Relaxed structures: amorphous Al0.7Sn0.3O1.2N0.3 on GaN

The learned potential PET-MAD made the insulator by melting and quenching. DFT then relaxed each cell, the stacks only partly.

A cell of the glass alone (35 Al, 15 N, 60 O and 15 Sn atoms), relaxed in r2SCAN:
125
Lattice="11.485 -0.3494 0.119 -0.3494 11.5936 -0.2112 0.119 -0.2112 12.089" pbc="T T T"
O 4.996 0.362 0.061
O 0.516 2.288 0.108
Al 2.151 3.217 0.205
O 8.017 8.381 0.214
N 9.554 3.192 0.342
Al 2.338 5.999 0.284
O 11.019 8.967 0.429
O 1.522 11.299 0.556
O 1.077 4.765 0.706
O 8.806 11.035 0.901
Sn 7.72 2.916 1.007
Sn 10.621 4.771 1.035
Al 1.138 1.196 1.305
Sn 9.529 7.739 1.294
Sn 3.605 8.572 1.292
Al 0.396 10.222 1.578
O 5.324 5.553 1.655
O 7.187 1.272 1.945
O 2.245 2.44 1.921
O 2.597 6.837 1.854
Sn 5.362 0.727 2.029
O 11.132 6.56 1.954
O 8.099 6.51 2.18
O 5.414 8.229 2.16
O 1.678 9.159 2.188
Al 6.362 6.777 2.393
O 4.488 10.518 2.425
Al 1.115 7.524 2.512
Al 8.707 10.427 2.482
O 0.358 0.256 2.576
O 7.265 3.934 2.756
N 9.925 9.012 2.892
O 9.849 4.473 3.013
N 4.72 2.251 3.349
Sn 5.336 4.426 3.397
Al 5.598 9.478 3.444
O 7.225 10.068 3.449
Al 2.917 2.759 3.494
Al 8.262 5.323 3.572
O 9.435 0.022 3.942
N 3.362 4.476 4.007
Al 11.078 0.341 4.214
N 6.374 6.042 4.165
O 1.129 7.135 4.184
Al 10.367 3.726 4.5
O 10.914 2.04 4.577
Al 9.666 8.351 4.635
O 7.069 0.892 4.798
O 2.092 1.993 4.827
O 9.167 6.603 4.756
Al 7.92 11.056 4.948
Sn 2.017 5.535 5.016
N 5.2 8.793 5.049
Sn 5.19 1.42 5.249
N 0.354 4.568 5.37
O 2.196 9.414 5.379
N 3.955 -0.071 5.506
O 0.292 -0.033 5.532
N 8.738 3.9 5.471
Al 0.739 2.833 5.587
Al 1.12 8.172 5.62
O 8.956 9.678 5.622
Al 5.776 7.13 5.653
Al 3.832 9.73 5.792
O 10.979 8.387 5.927
Sn 7.889 2.191 6.296
Sn 2.21 0.427 6.428
Sn 8.895 5.648 6.535
O 1.86 6.838 6.595
Al 10.604 10.054 6.576
O 7.225 6.629 6.842
N 8.594 0.382 6.859
N 5.927 2.438 6.87
O 0.982 2.172 7.147
N 4.639 6.749 7.11
O 0.959 10.695 7.47
O 3.691 9.804 7.588
Al 3.019 7.018 7.917
O 6.657 9.085 7.971
O 3.571 1.196 8.062
O 10.058 5.739 8.07
O 9.902 10.424 8.189
Sn 7.806 10.748 8.234
Al 5.318 1.383 8.264
Sn 6.041 6.986 8.545
Al 5.11 9.771 8.62
Al 2.087 9.98 8.684
Al 0.88 2.731 8.813
O 2.231 8.256 9.029
N 6.187 -0.124 9.097
O 2.524 3.198 9.349
O 8.043 4.156 9.359
O 3.073 6.052 9.379
O 1.066 1.081 9.478
Al 11.052 10.98 9.462
Al 2.822 1.303 9.721
O 4.855 8.317 9.651
O 5.629 2.259 9.838
O 2.964 11.103 9.774
O 11.096 3.048 9.866
Al 3.549 4.496 9.94
Sn 9.261 5.649 9.893
O 7.519 6.926 9.872
O 9.861 7.86 9.869
O 0.56 9.959 9.895
O 5.347 5.007 10.011
Al 6.576 3.734 10.147
O 7.996 10.083 10.249
Al 3.339 7.715 10.497
Al 8.312 8.373 10.608
Al 6.135 0.752 10.748
Sn 0.128 8.146 10.719
O 10.278 0.339 10.767
Al 10.734 2.027 11.24
O 7.695 1.092 11.432
O 1.754 7.169 11.399
O 3.05 1.514 11.474
Al 3.022 11.161 11.532
Al 8.858 -0.26 11.65
N 10.282 6.011 11.654
O 3.395 9.322 11.693
N 3.457 4.325 11.781
O 6.553 3.82 11.927
O 4.226 6.828 11.891
Al 5.106 5.106 12.014

A cell of the glass alone (35 Al, 15 N, 60 O and 15 Sn atoms), relaxed in r2SCAN:
125
Lattice="11.3873 0.2141 0.1259 0.2141 11.7493 0.2334 0.1259 0.2334 11.7492" pbc="T T T"
O 7.989 6.642 0.309
Sn 4.62 3.81 0.612
O 4.885 10.692 0.591
Al 0.395 2.481 0.768
Al 6.401 11.721 0.932
O 7.99 10.971 0.991
O 2.638 9.742 1.124
O 6.542 1.677 1.343
O 2.671 6.826 1.306
Al 8.137 2.345 1.393
O 8.383 4.086 1.398
O 9.12 8.6 1.374
O 2.736 4.1 1.536
Al 1.365 5.241 1.486
O 11.239 4.213 1.698
N 0.963 1.154 1.837
Sn 0.972 10.848 1.88
Al 8.031 7.258 2.032
N 10.315 11.117 2.17
Al 2.591 8.281 2.315
O 0.777 8.678 2.349
Al 8.635 10.018 2.433
N 5.205 3.642 2.541
O 6.349 6.547 2.479
Sn 4.186 10.676 2.469
Al 9.682 4.362 2.657
O 9.165 2.214 2.799
O 4.36 8.681 2.818
Al 5.462 1.698 2.916
N 5.9 11.511 2.939
O 9.032 6.109 2.985
Al 3.3 3.498 3.143
O 0.813 5.824 3.085
O 7.417 8.737 3.12
O 3.656 1.737 3.195
Al 9.658 0.59 3.33
Al 1.886 1.303 3.462
Al 5.848 7.969 3.456
N 2.474 11.024 3.492
Al 0.471 7.501 3.617
O 1.623 3.12 3.737
Sn 5.702 5.144 3.841
O 8.523 11.195 3.909
O 2.216 7.795 4.059
Al 0.713 4.495 4.3
O 3.686 4.718 4.401
O 6.417 1.501 4.454
N 10.249 4.392 4.5
Al 6.886 11.456 4.531
O 10.634 1.161 4.683
O 7.148 4.333 4.917
N 5.313 6.938 4.944
N 10.56 7.721 5.017
Sn 9.178 6.142 5.057
O 1.817 0.941 5.312
Al 10.047 2.755 5.312
Sn 2.781 10.713 5.479
Sn 3.338 7.291 5.58
Al 6.85 2.705 5.694
O 1.479 4.851 5.838
O 6.712 10.21 5.824
O 0.795 10.289 5.867
O 8.578 2.306 6.039
Al 3.423 4.284 6.127
O 4.977 3.313 6.24
O 3.868 9.132 6.177
N 7.859 6.925 6.375
Sn 0.179 0.497 6.461
N 4.341 11.626 6.484
Al 7.657 8.796 6.577
Sn 11.166 8.836 6.603
O 11.212 2.796 6.661
O 1.522 7.576 6.752
N 3.714 5.933 7.112
Sn 5.927 6.414 7.09
Al 5.252 10.118 7.05
O 2.557 3.089 7.168
Al 0.906 3.779 7.188
O 9.177 9.377 7.216
Sn 3.097 1.168 7.373
O 6.759 1.965 7.408
O 6.11 8.515 7.515
O 10.065 11.975 7.558
Al 8.459 1.421 7.72
Al 5.473 2.947 7.898
Al 1.955 6.318 7.918
N 1.372 0.442 8.126
O 5.948 4.533 8.409
N 0.702 5.07 8.423
O 11.295 9.622 8.458
Al 9.619 10.568 8.558
O 8.09 11.554 8.701
O 4.368 1.943 8.816
O 5.381 10.364 8.9
O 9.264 2.322 8.966
O 5.912 6.877 9.243
O 2.02 7.369 9.381
Al 5.818 8.622 9.514
Al 0.665 8.6 9.704
Al 6.863 10.989 9.762
Al 5.683 5.334 9.909
Al 1.606 11.518 10.043
Sn 11.23 5.684 10.296
N 7.309 9.284 10.312
Al 4.457 1.181 10.413
Al 9.851 3.007 10.368
O 1.817 9.761 10.401
O 9.896 10.454 10.436
O 9.361 4.764 10.525
N 10.718 7.672 10.466
O 6.134 0.567 10.607
O 3.313 11.784 10.581
O 4.301 8.557 10.733
O 4.172 5.383 10.853
O 11.49 3.342 10.98
Sn 3.004 6.995 11.077
Sn 8.984 8.539 11.092
O 6.533 4.572 11.244
Al 3.592 10.146 11.268
O 0.511 11.895 11.395
O 1.356 5.759 11.494
O 4.212 2.359 11.63
O 9.185 1.992 11.726
Al 8.117 5.204 11.701
Sn 9.954 11.773 11.936

A cell of the glass alone (35 Al, 15 N, 60 O and 15 Sn atoms), relaxed in r2SCAN:
125
Lattice="11.5941 0.1921 0.0065 0.1921 11.858 0.2836 0.0065 0.2836 11.9235" pbc="T T T"
O 5.563 2.707 0.07
O 1.224 0.306 0.16
Sn 10.08 3.633 0.544
N 6.223 9.967 0.47
O 3.699 10.567 0.484
O 8.154 6.996 0.736
Sn 1.653 2.039 0.803
O 11.253 7.54 1.072
O 8.241 0.934 1.391
Al 4.797 2.892 1.543
O 1.94 6.298 1.472
O 3.468 1.687 1.597
O 4.244 8.294 1.63
Al 11.366 9.355 1.574
O 9.413 9.275 1.714
N 8.58 4.092 1.868
O 3.975 4.331 1.939
O 1.551 9.389 1.921
Sn 5.004 10.458 2.036
Al 8.109 5.909 2.125
O 11.574 4.493 2.195
Al 11.663 6.271 2.286
Sn 7.883 2.346 2.657
Al 5.287 7.474 2.798
Sn 2.362 7.822 2.844
O 1.275 1.883 2.86
O 5.881 2.364 2.946
O 6.561 6.27 2.995
N 9.703 6.583 2.987
Al 2.915 1.028 3.208
Al 9.64 8.445 3.295
O 11.138 9.428 3.426
N 3.92 11.253 3.45
Al 3.65 4.899 3.508
O 5.928 8.973 3.509
Al 0.731 3.427 3.553
O 3.896 6.684 3.595
O 0.842 6.689 3.773
O 2.11 4.391 4.187
O 8.665 1.69 4.295
O 2.316 8.949 4.535
O 4.953 4.435 4.61
Sn 9.68 5.281 4.555
O 3.43 1.825 4.672
Al 6.298 5.576 4.741
O 8.591 8.799 4.661
Al 0.69 9.697 4.749
Al 3.306 10.387 4.908
Sn 5.294 2.322 4.957
N 11.208 4.019 5.015
N 7.861 4.762 4.966
Al 6.831 8.699 4.988
O 1.721 11.311 5.157
O 6.229 0.43 5.308
Sn 0.931 5.407 5.612
O 6.092 7.194 5.588
O 10.457 6.384 6.113
O 11.275 9.473 6.066
Sn 8.062 1.343 6.168
O 4.235 10.417 6.336
Al 1.568 0.345 6.438
O 7.017 9.735 6.387
Sn 9.387 9.781 6.352
N 6.473 2.708 6.547
O 0.084 1.366 6.688
Al 7.759 4.237 6.694
O 1.708 6.718 6.724
Al 5.792 11.051 6.662
Al 11.054 3.241 6.901
N 9.138 2.88 7.101
O 1.199 3.826 7.062
O 6.112 5.157 7.072
N 9.417 11.636 7.142
Al 5.595 6.784 7.301
O 2.744 1.097 7.527
Al 9.568 6.69 7.607
O 1.006 10.976 7.731
Al 5.571 3.663 7.92
N 8.944 8.509 7.914
Al 11.047 12.108 7.902
Al 2.374 2.872 7.954
O 8.547 5.335 7.954
O 3.902 3.559 8.16
O 4.095 6.717 8.184
Al 2.36 6.859 8.28
O 6.357 11.073 8.331
O 6.017 8.128 8.366
Al 7.253 9.381 8.367
O 2.561 8.575 8.76
N 10.86 3.728 8.89
O 10.751 6.905 8.939
Al 1.516 9.944 9.069
Sn 8.728 3.423 9.157
N 6.701 3.386 9.314
Al 4.409 8.214 9.252
Al 10.191 8.55 9.306
Al 2.787 0.742 9.37
O 10.888 0.712 9.382
O 1.685 2.167 9.516
O 11.324 9.88 9.477
O 4.478 1.012 9.927
Sn 11.634 5.275 9.917
N 1.792 6.012 9.881
Al 11.468 2.33 10.086
O 4.609 9.79 10.081
O 7.467 9.761 10.11
O 2.136 11.156 10.183
Sn 5.986 11.211 10.364
Al 5.806 2.293 10.47
O 6.928 0.921 10.676
Al 10.803 11.133 10.707
O 9.611 8.553 10.942
N 9.471 2.521 10.981
O 4.319 7.48 10.966
O 10.264 5.7 11.445
Sn 2.437 6.965 11.507
O 2.319 8.94 11.501
O 9.234 11.336 11.453
Al 8.422 1.093 11.603
N 0.356 3.331 11.576
Al 4.151 9.206 11.739
Sn 8.154 9.611 12.036
Al 9.827 7.284 12.087
O 11.68 10.577 12.06
Al 1.91 10.703 12.143

A cell of the glass alone (35 Al, 15 N, 60 O and 15 Sn atoms), relaxed in r2SCAN:
125
Lattice="11.303 0.0179 0.0344 0.0179 11.6957 -0.0315 0.0344 -0.0315 11.8623" pbc="T T T"
O 3.676 2.77 0.024
Al 7.963 8.167 0.029
O 7.229 9.789 0.112
O 8.174 4.549 0.2
O 1.705 4.729 0.167
N 4.703 11.11 0.189
O 0.559 7.802 0.307
Sn 3.318 0.874 0.449
N 7.634 0.887 0.527
Al 6.466 5.086 0.597
N 10.315 11.521 0.575
Al 0.016 4.597 0.844
O 10.25 3.055 0.925
Al 3.262 4.262 0.86
O 4.781 5.135 1.252
Sn 8.573 10.815 1.332
O 9.08 8.674 1.366
Al 0.64 11.574 1.417
Al 8.881 4.203 1.758
Sn 3.973 10.111 1.792
O 10.144 5.521 1.995
Sn 10.948 8.342 1.991
O 3.089 8.375 2.095
N 2.63 11.621 2.152
O 7.054 4.264 2.354
O 0.607 3.991 2.518
O 3.151 4.013 2.573
O 0.479 1.181 2.709
N 0.034 10.257 2.682
Al 10.845 2.625 3.071
Al 4.49 5.023 3.074
O 9.169 3.133 3.194
O 5.209 9.313 3.201
O 5.188 6.611 3.416
O 8.569 10.716 3.415
N 0.285 7.327 3.536
Al 4.072 7.969 3.471
Al 11.302 5.553 3.613
Al 1.935 3.462 3.763
Al 1.861 0.515 3.871
Al 7.574 3.385 3.886
N 0.847 10.485 3.962
O 2.879 2.006 4.2
N 7.664 7.953 4.171
Al 10.211 10.822 4.249
Sn 6.804 9.882 4.323
O 5.99 11.621 4.268
O 1.619 5.133 4.445
O 0.336 2.848 4.646
Al 6.525 6.606 4.611
O 4.128 4.835 4.861
Sn 1.01 8.632 4.87
O 7.505 2.06 5.021
N 7.2 4.849 5.009
O 10.25 5.159 4.984
O 3.147 8.124 4.952
O 10.101 0.56 5.398
O 10.252 9.354 5.391
O 1.813 0.5 5.707
Al 6.046 0.981 5.687
O 5.072 2.467 5.914
Al 2.507 5.048 5.92
Al 8.799 5.024 5.939
Sn 8.704 8.249 5.894
Al 3.274 1.701 6.068
Al 11.105 3.785 6.092
Sn 5.56 4.364 6.175
O 5.74 6.7 6.22
Al 8.751 1.588 6.289
Al 0.267 0.676 6.5
O 2.698 3.439 6.54
N 6.993 9.298 6.493
O 4.513 0.239 6.552
O 9.341 3.439 6.559
Al 3.102 7.996 6.716
O 7.333 0.518 6.874
O 8.682 6.515 6.904
N 1.269 8.288 6.906
O 0.762 5.059 6.953
O 3.104 6.236 7.134
O 0.392 2.36 7.25
Al 5.957 7.969 7.419
O 4.338 8.674 7.707
O 0.202 11.057 7.675
O 9.599 1.241 7.839
Al 0.731 6.619 7.777
Al 11.179 9.285 7.947
O 9.342 9.889 7.967
O 2.873 1.577 8.077
O 5.319 4.513 8.11
Sn 7.365 10.598 8.055
Al 1.974 3.088 8.163
N 10.534 7.489 8.433
Sn 4.256 0.197 8.537
Al 3.915 5.605 8.606
Al 9.905 11.453 8.734
Al 8.776 7.052 8.808
O 7.064 7.615 8.781
Al 10.664 2.299 8.873
N 5.704 10.442 9.292
O 0.655 3.374 9.412
N 3.01 4.241 9.406
O 2.793 10.807 9.369
O 8.21 5.49 9.486
O 1.39 6.421 9.481
O 4.836 6.732 9.514
O 0.31 9.604 9.734
O 8.317 11.497 9.664
O 11.026 0.727 9.845
N 5.307 1.361 9.879
Sn 4.715 3.235 9.941
Al 6.485 6.196 9.991
Sn 4.13 9.029 9.957
Al 1.15 11.189 9.974
O 9.409 2.849 10.091
Al 1.342 4.785 10.26
Sn 11.146 7.68 10.424
Al 9.17 4.542 10.604
O 9.106 7.795 10.572
O 5.941 4.572 10.782
O 10.8 5.203 11.049
Sn 6.493 11.582 10.958
O 1.556 0.177 11.643
Sn 9.51 1.436 11.593
O 6.838 6.777 11.752

A cell of the glass alone (35 Al, 15 N, 60 O and 15 Sn atoms), relaxed in r2SCAN:
125
Lattice="11.5693 -0.16 -0.2595 -0.16 11.3842 -0.0475 -0.2595 -0.0475 11.6277" pbc="T T T"
Al 10.411 9.947 -0.234
Sn 7.339 8.887 0.079
O 1.778 0.834 0.263
O 0.781 5.937 0.398
Al 2.264 10.447 0.397
O 4.266 11.13 0.353
Al 6.631 2.709 0.538
O 3.718 6.274 0.516
Al 0.102 1.405 0.576
N 7.411 4.344 0.627
O 7.711 6.907 0.677
N 10.318 0.154 0.794
N 9.234 9.036 0.911
O 8.015 1.672 0.982
Sn 9.618 3.655 1.192
O 3.319 8.892 1.168
O 0.123 2.991 1.336
O 2.782 4.208 1.469
O 10.084 5.929 1.495
O 6.338 9.267 1.834
Al 4.804 10.232 1.792
O 5.714 2.316 1.905
Al 0.252 6.206 2.03
Al 9.128 7.435 1.963
Sn 6.785 5.539 2.215
Al 3.866 5.691 2.2
O 5.36 6.944 2.323
Al 9.699 10.434 2.328
O 1.799 10.564 2.301
Al 1.436 3.506 2.41
O 0.597 7.853 2.456
Al 7.181 1.127 2.613
O 5.773 0.079 2.987
Sn 2.448 8.614 2.983
O 8.653 0.237 3.107
N 9.663 3.211 3.113
O 0.722 4.943 3.137
N 5.088 4.701 3.34
Al 5.728 8.355 3.255
O 9.867 8.778 3.277
O 11.15 0.105 3.424
O 1.692 2.081 3.399
O 2.968 6.642 3.428
Al 5.366 2.919 3.486
N 8.278 6.183 3.488
N 4.24 9.455 3.545
Al 1.352 0.319 3.588
Al 9.925 1.427 3.665
Al 11.303 7.96 3.782
O 7.006 2.339 3.995
Al 9.795 4.801 4.131
O 10.937 6.318 4.272
Sn 4.297 11.293 4.512
O 4.438 1.991 4.627
O 1.24 8.791 4.69
O 6.346 8.027 4.9
N 2.515 4.381 4.989
Al 0.892 5.349 4.997
N 2.506 0.218 5.099
Sn 4.104 5.583 5.156
O 9.557 1.621 5.401
Sn 2.504 2.42 5.37
O 11.208 4.094 5.358
Sn 7.475 6.228 5.492
N 8.662 4.489 5.724
Sn 7.832 2.641 5.76
O 3.745 7.639 5.885
Al 5.186 8.599 6.145
O 5.196 10.422 6.149
Al 2.052 8.204 6.152
O 0.763 1.679 6.37
N 5.784 5.392 6.35
O 1.34 6.609 6.353
Al 10.722 1.512 6.736
Al 10.196 4.342 6.763
N 6.855 1.573 7.091
O 8.294 7.049 7.148
Sn 2.003 0.122 7.163
O 3.193 1.928 7.282
N 1.902 9.466 7.392
Al 6.195 11.227 7.397
O 10.521 0.118 7.643
O 10.76 5.722 7.574
O 7.65 10.278 7.615
O 5.851 8.284 7.739
O 10.167 2.894 7.811
O 2.623 4.707 7.843
Al 7.748 8.53 7.982
Al 5.98 4.903 8.118
O 9.58 8.824 8.19
Al 10.073 7.168 8.303
Sn 1.315 6.082 8.352
Al 9.264 10.53 8.383
Al 3.274 3.248 8.463
O 5.003 3.521 8.608
O 7.491 4.105 8.819
O 5.577 0.156 8.999
Sn 6.577 2.216 8.981
N 1.69 0.223 9.13
O 0.247 7.715 9.071
Sn 1.134 9.572 9.295
Al 5.739 7.712 9.402
O 6.054 6.003 9.519
Al 9.876 2.63 9.586
O 7.377 8.292 9.738
O 0.565 4.844 9.817
O 8.395 1.646 9.91
O 9.524 6.456 9.901
O 2.684 6.594 9.888
O 2.55 3.027 10.124
O 9.132 10.588 10.113
O 11.29 1.798 10.227
Al 1.481 1.563 10.268
O 2.62 9.321 10.539
Sn 7.835 5.383 10.564
Al 10.834 5.388 10.553
Al 5.336 0.122 10.766
O 5.659 1.928 10.774
N 9.574 4.039 10.828
O 5.068 8.306 10.87
Sn 2.196 4.944 11.162
Al 3.362 7.836 11.239
Al 8.479 0.433 11.315
O 0.258 9.764 11.254
O 6.739 10.847 11.317

A cell of the glass alone (35 Al, 15 N, 60 O and 15 Sn atoms), relaxed in r2SCAN:
125
Lattice="11.6044 0.2534 -0.1259 0.2534 11.8272 0.1641 -0.1259 0.1641 11.6885" pbc="T T T"
Sn 9.959 2.839 -0.026
O 10.423 9.764 0.123
O 10.412 6.986 0.172
N 7.995 2.094 0.264
Sn 1.783 4.985 0.342
O 9.528 4.719 0.547
N 1.925 1.038 0.622
Sn 0.359 8.101 0.558
O 1.983 9.595 0.909
O 5.205 5.066 1.138
O 4.143 7.986 1.116
N 1.776 6.786 1.278
Al 1.028 2.426 1.368
Sn 6.061 6.816 1.36
Al 9.485 6.132 1.524
O 5.291 10.132 1.46
Al 1.717 11.239 1.551
Sn 4.105 0.976 1.67
Al 7.687 1.387 1.917
N 10.88 2.498 1.896
Al 3.636 9.465 1.934
O 8.01 9.61 1.964
O 6.22 0.443 2.21
Sn 9.951 10.084 2.156
N 7.946 6.637 2.298
O 11.736 11.393 2.274
O 11.409 8.691 2.358
O 9.265 11.998 2.364
N 1.546 3.827 2.478
Al 6.624 10.549 2.539
Al 10.549 0.923 2.697
O 10.782 5.884 2.708
N 3.247 11.225 2.681
Al 11.157 4.112 2.958
Al 2.412 7.084 3.055
O 5.724 7.846 3.204
N 4.489 2.379 3.29
O 7.703 2.279 3.434
O 3.783 6.007 3.421
O 2.881 8.775 3.448
Sn 3.307 4.016 3.457
Sn 7.746 8.128 3.644
Sn 11.094 7.432 3.984
O 9.601 8.834 4.01
O 6.905 10.08 4.247
Al 2.786 10.397 4.251
O 10.239 0.994 4.444
N 10.111 3.811 4.387
O 1.359 6.671 4.45
Al 9.073 2.408 4.623
Sn 6.036 2.178 4.721
Sn 5.106 6.852 4.842
O 1.407 11.079 5.129
O 3.062 4.261 5.405
O 7.064 7.473 5.454
O 5.575 5.168 5.638
O 10.531 6.475 5.603
O 5.665 0.37 5.683
O 3.755 10.559 5.695
Al 11.438 11.799 5.705
Al 10.602 4.652 5.849
O 7.88 2.239 5.889
Al 6.759 10.653 5.899
O 3.934 7.708 6.138
O 10.747 10.319 6.128
Al 4.418 4.32 6.641
N 5.456 2.814 6.666
N 0.517 3.658 6.689
Sn 1.747 5.264 6.695
Al 2.291 11.334 6.714
O 2.731 1.17 6.855
Al 4.137 9.274 6.861
O 0.394 0.544 7.022
Al 7.268 7.992 7.117
O 8.124 10.908 7.057
N 6.021 9.463 7.22
O 9.094 8.254 7.253
Sn 4.647 1.139 7.423
Al 1.229 2.11 7.392
O 9.737 5.102 7.351
Al 10.291 6.854 7.406
Al 9.629 10.013 7.351
Al 7.298 2.385 7.548
O 0.636 6.782 7.585
O 2.673 9.895 7.814
N 3.23 4.703 7.986
O 9.237 2.03 8.18
O 7.606 3.961 8.299
Al 9.368 3.783 8.416
O 6.75 6.966 8.44
N 6.443 1.098 8.644
O 4.573 11.335 8.685
Sn 6.69 10.758 8.769
O 10.28 10.774 8.888
Al 9.828 0.73 9.223
O 1.611 2.46 9.153
Al 6.899 5.295 9.179
O 10.491 6.931 9.249
Al 0.657 6.839 9.357
Al 3.113 10.55 9.424
Al 2.366 4.075 9.471
O 8.113 9.268 9.578
O 9.965 4.168 9.959
O 5.604 4.583 9.973
O 1.162 5.31 9.988
Al 7.364 7.706 10.042
O 1.924 11.61 9.965
O 8.093 6.119 10.255
O 10.927 1.492 10.415
Al 9.345 10.273 10.357
O 8.729 11.919 10.408
Al 1.175 1.271 10.478
O 1.255 8.084 10.466
O 3.827 9.389 10.543
Al 9.796 5.864 10.612
Sn 6.616 1.158 10.749
O 3.458 6.39 10.819
O 6.291 10.916 10.757
O 3.075 3.912 11.155
Al 4.504 5.036 11.18
Al 2.971 7.939 11.368
N 6.336 8.064 11.411
Al 5.368 9.566 11.51
O 4.82 1.489 11.603
O 0.376 3.595 11.721
